Relaxed structures: P4/nmm CaHCl(001) on I-42d CuGaSe2(101)

7 cells of CaHCl(001) on 3 of CuGaSe2(101), with [110] along [010]; the film is strained by +3.9% and −1.5% in the plane and −1.3% along its normal. The learned potential PET-MAD placed the film on the substrate, for up to three pairs of terminations. DFT then relaxed up to 6 Å on each side of the interface, with the rest of the substrate held and the rest of the film rigid, and the same atoms of each slab alone.

The interface (42 Ca, 42 Cl, 30 Cu, 30 Ga, 42 H and 60 Se atoms), relaxed in r2SCAN+rVV10:
246
Lattice="5.5943 0 0 -2.7971 18.5654 0 0 0 60.48" pbc="T T F"
Se 4.212 5.305 7.731
Se 1.415 11.493 7.731
Se -1.382 17.682 7.731
Se 1.314 2.914 8.742
Se 4.111 9.103 8.742
Se 1.314 15.291 8.742
Ga 2.404 0.838 8.92
Ga -0.393 7.027 8.92
Ga 2.404 13.215 8.92
Ga 2.785 4.657 9.516
Ga -0.012 10.845 9.516
Ga 2.785 17.034 9.516
Se 4.281 0.423 10.295
Se 1.484 6.612 10.295
Se -1.313 12.8 10.295
Cu 0.112 2.336 10.736
Cu 2.91 8.525 10.736
Cu 0.112 14.713 10.736
Se 4.198 4.105 11.433
Se 1.401 10.294 11.433
Se -1.396 16.482 11.433
Cu -0.032 5.978 12.049
Cu 2.765 12.167 12.049
Cu -0.032 18.355 12.049
Se 1.393 1.666 12.667
Se 4.191 7.855 12.667
Se 1.393 14.043 12.667
Ga 2.797 3.527 13.308
Ga 0 9.715 13.308
Ga 2.797 15.904 13.308
Se 1.377 5.39 13.932
Se -1.42 11.579 13.932
Se 1.377 17.767 13.932
Ga 0 1.065 14.555
Ga 2.797 7.253 14.555
Ga 0 13.442 14.555
Se 4.196 2.938 15.198
Se 1.399 9.126 15.198
Se -1.399 15.315 15.198
Cu 0 4.791 15.803
Cu 2.797 10.98 15.803
Cu 0 17.168 15.803
Se 1.42 0.466 16.427
Se 4.217 6.654 16.427
Se 1.42 12.843 16.427
Cu 2.797 2.329 17.05
Cu 0 8.518 17.05
Cu 2.797 14.706 17.05
Se 1.399 4.183 17.655
Se -1.399 10.371 17.655
Se 1.399 16.559 17.655
Ga 2.797 6.055 18.298
Ga 0 12.244 18.298
Ga 2.797 18.432 18.298
Se 4.174 1.73 18.922
Se 1.377 7.919 18.922
Se -1.42 14.107 18.922
Ga 0 3.593 19.546
Ga 2.797 9.782 19.546
Ga 0 15.97 19.546
Se 4.196 5.466 20.189
Se 1.399 11.655 20.189
Se -1.399 17.843 20.189
Cu 2.797 1.131 20.793
Cu 0 7.32 20.793
Cu 2.797 13.508 20.793
Se 1.42 2.994 21.417
Se -1.377 9.183 21.417
Se 1.42 15.371 21.417
Cu 2.797 4.858 22.041
Cu 0 11.046 22.041
Cu 2.797 17.235 22.041
Se 4.196 0.523 22.645
Se 1.399 6.711 22.645
Se -1.399 12.9 22.645
Ga 0 2.396 23.288
Ga 2.797 8.584 23.288
Ga 0 14.773 23.288
Se 4.174 4.259 23.912
Se 1.377 10.447 23.912
Se -1.42 16.636 23.912
Ga 0 6.122 24.536
Ga 2.797 12.31 24.536
Ga 0 18.499 24.536
Se 1.399 1.806 25.179
Se 4.196 7.995 25.179
Se 1.399 14.183 25.179
Cu 2.797 3.66 25.783
Cu 0 9.848 25.783
Cu 2.797 16.037 25.783
Se 1.42 5.523 26.407
Se -1.377 11.711 26.407
Se 1.42 17.9 26.407
Cu 0.003 1.189 27.026
Cu 2.794 7.381 27.02
Cu 0.007 13.566 27.033
Se 4.198 3.041 27.62
Se 1.407 9.236 27.612
Se -1.38 15.426 27.619
Ga -0.002 4.901 28.272
Ga 2.812 11.085 28.279
Ga 0.018 17.277 28.287
Se 1.409 0.616 28.873
Se 4.203 6.806 28.86
Se 1.45 13.007 28.861
Ga 2.867 2.458 29.575
Ga 0.087 8.632 29.561
Ga 2.929 14.829 29.597
Se 1.483 4.408 30.144
Se -1.292 10.58 30.143
Se 1.521 16.776 30.156
Cu 5.286 0.472 30.435
Cu 2.496 6.656 30.425
Cu -0.255 12.811 30.405
Cu -0.075 3.078 31.106
Cu 2.735 9.274 31.126
Cu -0.021 15.443 31.133
Se 1.002 7.951 31.64
Se 3.787 1.77 31.651
Se -1.721 14.091 31.656
Cl 2.383 3.961 34.482
Cl -0.434 6.571 34.538
Cl 2.491 9.28 34.537
Cl -0.374 11.897 34.473
Cl -0.381 17.208 34.46
Cl 5.293 1.271 34.584
Cl 2.307 14.576 34.592
Ca 2.414 1.291 35.632
Ca -0.378 3.947 35.647
Ca 2.419 6.59 35.645
Ca -0.39 9.257 35.639
Ca -0.392 14.562 35.638
Ca 2.404 11.91 35.652
Ca 2.407 17.206 35.664
H 1.027 2.627 36.939
H 3.81 2.622 36.921
H 1.015 5.273 36.934
H 3.803 5.263 36.938
H 1.017 7.928 36.917
H 3.813 7.925 36.94
H 1.012 10.578 36.927
H 3.819 10.588 36.938
H -1.787 13.23 36.924
H 0.993 13.221 36.944
H -1.784 15.885 36.931
H 0.99 15.895 36.95
H -1.767 18.523 36.944
H 1.008 18.533 36.931
Ca 5.215 1.296 38.218
Ca 2.413 3.945 38.233
Ca -0.385 6.599 38.224
Ca 2.414 9.252 38.224
Ca -0.389 11.905 38.235
Ca 2.401 14.557 38.22
Ca -0.388 17.209 38.241
Cl 2.41 1.295 39.277
Cl -0.387 3.947 39.277
Cl 2.41 6.6 39.277
Cl -0.387 9.252 39.277
Cl 2.41 11.904 39.277
Cl -0.387 14.556 39.277
Cl 2.41 17.208 39.277
Cl 5.212 1.296 41.281
Cl 2.415 3.948 41.281
Cl -0.382 6.6 41.281
Cl 2.415 9.252 41.281
Cl -0.382 11.904 41.281
Cl 2.415 14.557 41.281
Cl -0.382 17.209 41.281
Ca 2.413 1.294 42.333
Ca -0.385 3.947 42.333
Ca 2.412 6.599 42.333
Ca -0.385 9.251 42.333
Ca 2.412 11.903 42.333
Ca -0.385 14.556 42.333
Ca 2.412 17.208 42.333
H 1.014 2.618 43.64
H 3.809 2.622 43.64
H 1.012 5.274 43.64
H 3.811 5.27 43.64
H 1.014 7.923 43.64
H 3.809 7.926 43.64
H 1.012 10.578 43.64
H 3.811 10.575 43.64
H -1.785 13.231 43.64
H 1.014 13.227 43.64
H -1.784 15.879 43.64
H 1.012 15.883 43.64
H -1.785 18.535 43.64
H 1.014 18.531 43.64
Ca 5.207 1.296 44.947
Ca 2.41 3.948 44.947
Ca -0.387 6.6 44.947
Ca 2.41 9.252 44.947
Ca -0.387 11.904 44.947
Ca 2.41 14.557 44.947
Ca -0.387 17.209 44.947
Cl 2.41 1.295 45.999
Cl -0.387 3.947 45.999
Cl 2.41 6.6 45.999
Cl -0.387 9.252 45.999
Cl 2.41 11.904 45.999
Cl -0.387 14.556 45.999
Cl 2.41 17.208 45.999
Cl 5.212 1.296 48.003
Cl 2.415 3.948 48.003
Cl -0.382 6.6 48.003
Cl 2.415 9.252 48.003
Cl -0.382 11.904 48.003
Cl 2.415 14.557 48.003
Cl -0.382 17.209 48.003
Ca 2.404 1.297 49.049
Ca -0.393 3.949 49.049
Ca 2.404 6.601 49.049
Ca -0.393 9.253 49.049
Ca 2.404 11.905 49.049
Ca -0.393 14.558 49.049
Ca 2.404 17.21 49.049
H 1.008 2.624 50.342
H 3.806 2.621 50.342
H 1.009 5.274 50.342
H 3.805 5.277 50.342
H 1.008 7.929 50.342
H 3.806 7.926 50.342
H 1.009 10.578 50.342
H 3.805 10.581 50.342
H -1.788 13.23 50.342
H 1.008 13.233 50.342
H -1.789 15.885 50.342
H 1.009 15.882 50.342
H -1.788 18.535 50.342
H 1.008 18.538 50.342
Ca 5.207 1.3 51.636
Ca 2.41 3.952 51.636
Ca -0.387 6.605 51.636
Ca 2.41 9.257 51.636
Ca -0.387 11.909 51.636
Ca 2.41 14.561 51.636
Ca -0.387 17.213 51.636
Cl 2.412 1.302 52.773
Cl -0.385 3.954 52.773
Cl 2.412 6.606 52.773
Cl -0.385 9.258 52.773
Cl 2.412 11.91 52.773
Cl -0.385 14.562 52.773
Cl 2.412 17.215 52.773

The strained slab of P4/nmm CaHCl(001) alone (42 Ca, 42 Cl and 42 H atoms), relaxed in r2SCAN+rVV10:
126
Lattice="5.5943 0 0 -2.7971 18.5654 0 0 0 32" pbc="T T F"
Cl 5.21 1.298 6.866
Cl 2.411 3.95 6.866
Cl -0.382 6.601 6.867
Cl 2.408 9.253 6.868
Cl -0.39 11.908 6.867
Cl 2.41 14.557 6.865
Cl -0.381 17.212 6.866
Ca 2.41 1.297 8.006
Ca -0.386 3.949 8.005
Ca 2.41 6.601 8.006
Ca -0.384 9.253 8.009
Ca 2.409 11.907 8.002
Ca -0.389 14.557 8.006
Ca 2.406 17.212 8.005
H 1.012 2.622 9.299
H 3.808 2.62 9.296
H 1.01 5.272 9.297
H 3.807 5.27 9.296
H 1.013 7.924 9.299
H 3.808 7.926 9.296
H 1.006 10.574 9.293
H 3.808 10.577 9.297
H -1.788 13.228 9.297
H 1.01 13.229 9.296
H -1.789 15.88 9.297
H 1.008 15.88 9.298
H -1.785 18.532 9.295
H 1.01 18.532 9.297
Ca 5.209 1.294 10.59
Ca 2.411 3.946 10.591
Ca -0.387 6.597 10.592
Ca 2.411 9.25 10.589
Ca -0.387 11.902 10.59
Ca 2.409 14.555 10.591
Ca -0.388 17.207 10.592
Cl 2.413 1.292 11.638
Cl -0.384 3.944 11.638
Cl 2.413 6.596 11.638
Cl -0.384 9.249 11.638
Cl 2.413 11.901 11.638
Cl -0.384 14.553 11.638
Cl 2.413 17.205 11.638
Cl 5.215 1.292 13.642
Cl 2.418 3.945 13.642
Cl -0.379 6.597 13.642
Cl 2.418 9.249 13.642
Cl -0.379 11.901 13.642
Cl 2.418 14.553 13.642
Cl -0.379 17.206 13.642
Ca 2.415 1.291 14.694
Ca -0.382 3.943 14.694
Ca 2.415 6.596 14.694
Ca -0.382 9.248 14.694
Ca 2.415 11.9 14.694
Ca -0.382 14.552 14.694
Ca 2.415 17.204 14.694
H 1.016 2.615 16.001
H 3.812 2.619 16.001
H 1.014 5.271 16.001
H 3.813 5.267 16.001
H 1.016 7.919 16.001
H 3.812 7.923 16.001
H 1.014 10.575 16.001
H 3.813 10.572 16.001
H -1.783 13.227 16.001
H 1.016 13.224 16.001
H -1.781 15.876 16.001
H 1.014 15.88 16.001
H -1.783 18.532 16.001
H 1.016 18.528 16.001
Ca 5.21 1.292 17.308
Ca 2.413 3.945 17.308
Ca -0.385 6.597 17.308
Ca 2.413 9.249 17.308
Ca -0.385 11.901 17.308
Ca 2.413 14.553 17.308
Ca -0.385 17.206 17.308
Cl 2.413 1.292 18.36
Cl -0.384 3.944 18.36
Cl 2.413 6.596 18.36
Cl -0.384 9.249 18.36
Cl 2.413 11.901 18.36
Cl -0.384 14.553 18.36
Cl 2.413 17.205 18.36
Cl 5.215 1.292 20.364
Cl 2.418 3.945 20.364
Cl -0.379 6.597 20.364
Cl 2.418 9.249 20.364
Cl -0.379 11.901 20.364
Cl 2.418 14.553 20.364
Cl -0.379 17.206 20.364
Ca 2.407 1.294 21.41
Ca -0.39 3.946 21.41
Ca 2.407 6.598 21.41
Ca -0.39 9.25 21.41
Ca 2.407 11.902 21.41
Ca -0.39 14.555 21.41
Ca 2.407 17.207 21.41
H 1.01 2.621 22.703
H 3.809 2.618 22.703
H 1.012 5.27 22.703
H 3.808 5.273 22.703
H 1.01 7.926 22.703
H 3.809 7.923 22.703
H 1.012 10.575 22.703
H 3.808 10.578 22.703
H -1.786 13.227 22.703
H 1.01 13.23 22.703
H -1.787 15.882 22.703
H 1.012 15.879 22.703
H -1.786 18.531 22.703
H 1.01 18.534 22.703
Ca 5.21 1.297 23.997
Ca 2.413 3.949 23.997
Ca -0.385 6.601 23.997
Ca 2.412 9.254 23.997
Ca -0.385 11.906 23.997
Ca 2.412 14.558 23.997
Ca -0.385 17.21 23.997
Cl 2.415 1.298 25.134
Cl -0.382 3.95 25.134
Cl 2.415 6.603 25.134
Cl -0.382 9.255 25.134
Cl 2.415 11.907 25.134
Cl -0.382 14.559 25.134
Cl 2.415 17.212 25.134

The interface (42 Ca, 42 Cl, 30 Cu, 30 Ga, 42 H and 60 Se atoms), relaxed in r2SCAN+rVV10:
246
Lattice="5.5943 0 0 -2.7971 18.5654 0 0 0 60.48" pbc="T T F"
Se 3.815 1.667 7.708
Se 1.017 7.855 7.708
Se -1.78 14.044 7.708
Cu 5.514 0.382 8.399
Cu 2.717 6.571 8.399
Cu -0.081 12.759 8.399
Cu -0.322 2.949 8.994
Cu 2.475 9.137 8.994
Cu -0.322 15.326 8.994
Se 4.3 5.226 9.291
Se 1.503 11.415 9.291
Se -1.295 17.603 9.291
Ga 2.882 1.01 9.8
Ga 0.085 7.199 9.8
Ga 2.882 13.387 9.8
Se 1.42 2.841 10.545
Se 4.217 9.029 10.545
Se 1.42 15.217 10.545
Ga 2.802 4.752 11.141
Ga 0.004 10.941 11.141
Ga 2.802 17.129 11.141
Se 4.192 0.419 11.78
Se 1.395 6.607 11.78
Se -1.402 12.796 11.78
Cu -0.005 2.265 12.383
Cu 2.792 8.454 12.383
Cu -0.005 14.642 12.383
Se 4.217 4.126 13.007
Se 1.42 10.314 13.007
Se -1.377 16.503 13.007
Cu 0 5.989 13.63
Cu 2.797 12.177 13.63
Cu 0 18.366 13.63
Se 1.399 1.654 14.235
Se 4.196 7.842 14.235
Se 1.399 14.031 14.235
Ga 2.797 3.527 14.878
Ga 0 9.715 14.878
Ga 2.797 15.904 14.878
Se 1.377 5.39 15.502
Se -1.42 11.579 15.502
Se 1.377 17.767 15.502
Ga 0 1.065 16.126
Ga 2.797 7.253 16.126
Ga 0 13.442 16.126
Se 4.196 2.938 16.769
Se 1.399 9.126 16.769
Se -1.399 15.315 16.769
Cu 0 4.791 17.373
Cu 2.797 10.98 17.373
Cu 0 17.168 17.373
Se 1.42 0.466 17.997
Se 4.217 6.654 17.997
Se 1.42 12.843 17.997
Cu 2.797 2.329 18.621
Cu 0 8.518 18.621
Cu 2.797 14.706 18.621
Se 1.399 4.183 19.225
Se -1.399 10.371 19.225
Se 1.399 16.559 19.225
Ga 2.797 6.055 19.868
Ga 0 12.244 19.868
Ga 2.797 18.432 19.868
Se 4.174 1.73 20.492
Se 1.377 7.919 20.492
Se -1.42 14.107 20.492
Ga 0 3.593 21.116
Ga 2.797 9.782 21.116
Ga 0 15.97 21.116
Se 4.196 5.466 21.759
Se 1.399 11.655 21.759
Se -1.399 17.843 21.759
Cu 2.797 1.131 22.363
Cu 0 7.32 22.363
Cu 2.797 13.508 22.363
Se 1.42 2.994 22.987
Se -1.377 9.183 22.987
Se 1.42 15.371 22.987
Cu 2.797 4.858 23.611
Cu 0 11.046 23.611
Cu 2.797 17.235 23.611
Se 4.196 0.523 24.215
Se 1.399 6.711 24.215
Se -1.399 12.9 24.215
Ga 0 2.396 24.858
Ga 2.797 8.584 24.858
Ga 0 14.773 24.858
Se 4.174 4.259 25.482
Se 1.377 10.447 25.482
Se -1.42 16.636 25.482
Ga 0 6.122 26.106
Ga 2.797 12.31 26.106
Ga 0 18.499 26.106
Se 1.41 1.801 26.746
Se 4.198 7.986 26.755
Se 1.39 14.167 26.756
Cu 2.803 3.663 27.381
Cu -0.007 9.852 27.373
Cu 2.78 16.034 27.36
Se 1.428 5.543 27.966
Se -1.391 11.723 27.983
Se 1.4 17.904 27.969
Cu 0.115 1.093 28.649
Cu 2.921 7.31 28.695
Cu 0.1 13.496 28.688
Se 4.34 3.023 29.101
Se 1.498 9.222 29.124
Se -1.329 15.397 29.123
Ga 0.033 4.988 29.88
Ga 2.788 11.186 29.894
Ga -0.037 17.365 29.861
Ga 2.46 2.592 30.447
Ga -0.375 8.798 30.493
Ga 2.376 14.998 30.481
Se 1.313 0.55 30.644
Se 4.147 6.714 30.669
Se 1.303 12.917 30.676
Se 1.54 4.364 31.6
Se 1.408 16.759 31.628
Se -1.416 10.493 31.679
Cl 2.888 1.344 34.466
Cl 2.861 6.638 34.515
Cl 0.141 9.257 34.519
Cl 2.845 11.985 34.541
Cl 0.063 14.575 34.522
Cl -0.019 3.986 34.627
Cl 2.958 17.251 34.588
Ca 2.872 9.286 35.631
Ca 0.085 11.951 35.649
Ca 0.083 17.245 35.645
Ca 0.075 1.336 35.67
Ca 2.869 3.989 35.671
Ca 0.071 6.637 35.678
Ca 2.886 14.594 35.685
H 4.271 0.009 36.941
H 1.477 2.654 36.948
H 4.271 7.973 36.94
H -1.316 10.613 36.925
H 1.479 10.616 36.94
H 1.478 15.923 36.945
H 1.495 0.019 36.951
H 4.253 2.645 36.966
H 1.472 5.315 36.956
H 4.253 5.326 36.97
H 1.481 7.967 36.952
H -1.315 13.264 36.957
H 1.474 13.271 36.958
H -1.304 15.918 36.962
Ca 0.068 3.986 38.237
Ca 0.08 9.293 38.239
Ca 2.877 11.939 38.239
Ca 2.882 17.25 38.237
Ca 2.874 1.333 38.257
Ca 2.87 6.643 38.25
Ca 0.082 14.595 38.251
Cl 0.078 1.335 39.296
Cl 2.875 3.987 39.296
Cl 0.078 6.639 39.296
Cl 2.875 9.291 39.296
Cl 0.078 11.944 39.296
Cl 2.875 14.596 39.296
Cl 0.078 17.248 39.296
Cl 2.88 1.335 41.3
Cl 0.082 3.987 41.3
Cl 2.88 6.639 41.3
Cl 0.082 9.292 41.3
Cl 2.879 11.944 41.3
Cl 0.082 14.596 41.3
Cl 2.879 17.248 41.3
Ca 0.08 1.334 42.352
Ca 2.877 3.986 42.352
Ca 0.08 6.639 42.352
Ca 2.877 9.291 42.352
Ca 0.08 11.943 42.352
Ca 2.877 14.595 42.352
Ca 0.08 17.247 42.352
H 1.478 0.005 43.659
H 4.273 0.009 43.659
H 1.476 2.661 43.659
H 4.275 2.658 43.659
H 1.478 5.31 43.659
H 4.273 5.314 43.659
H 1.476 7.966 43.659
H 4.275 7.962 43.659
H -1.321 10.618 43.659
H 1.478 10.614 43.659
H -1.319 13.266 43.659
H 1.476 13.27 43.659
H -1.321 15.922 43.659
H 1.478 15.919 43.659
Ca 2.874 1.335 44.966
Ca 0.077 3.987 44.966
Ca 2.874 6.64 44.966
Ca 0.077 9.292 44.966
Ca 2.874 11.944 44.966
Ca 0.077 14.596 44.966
Ca 2.874 17.248 44.966
Cl 0.078 1.335 46.018
Cl 2.875 3.987 46.018
Cl 0.078 6.639 46.018
Cl 2.875 9.291 46.018
Cl 0.078 11.944 46.018
Cl 2.875 14.596 46.018
Cl 0.078 17.248 46.018
Cl 2.88 1.335 48.022
Cl 0.082 3.987 48.022
Cl 2.88 6.639 48.022
Cl 0.082 9.292 48.022
Cl 2.879 11.944 48.022
Cl 0.082 14.596 48.022
Cl 2.879 17.248 48.022
Ca 0.071 1.336 49.068
Ca 2.868 3.989 49.068
Ca 0.071 6.641 49.068
Ca 2.868 9.293 49.068
Ca 0.071 11.945 49.068
Ca 2.868 14.597 49.068
Ca 0.071 17.25 49.068
H 1.472 0.012 50.361
H 4.27 0.009 50.361
H 1.473 2.661 50.361
H 4.269 2.664 50.361
H 1.472 5.316 50.361
H 4.27 5.313 50.361
H 1.473 7.965 50.361
H 4.269 7.968 50.361
H -1.324 10.618 50.361
H 1.472 10.62 50.361
H -1.325 13.273 50.361
H 1.473 13.27 50.361
H -1.324 15.922 50.361
H 1.472 15.925 50.361
Ca 2.874 1.34 51.655
Ca 0.077 3.992 51.655
Ca 2.874 6.644 51.655
Ca 0.077 9.296 51.655
Ca 2.874 11.949 51.655
Ca 0.077 14.601 51.655
Ca 2.874 17.253 51.655
Cl 0.079 1.341 52.792
Cl 2.876 3.993 52.792
Cl 0.079 6.646 52.792
Cl 2.876 9.298 52.792
Cl 0.079 11.95 52.792
Cl 2.876 14.602 52.792
Cl 0.079 17.254 52.792
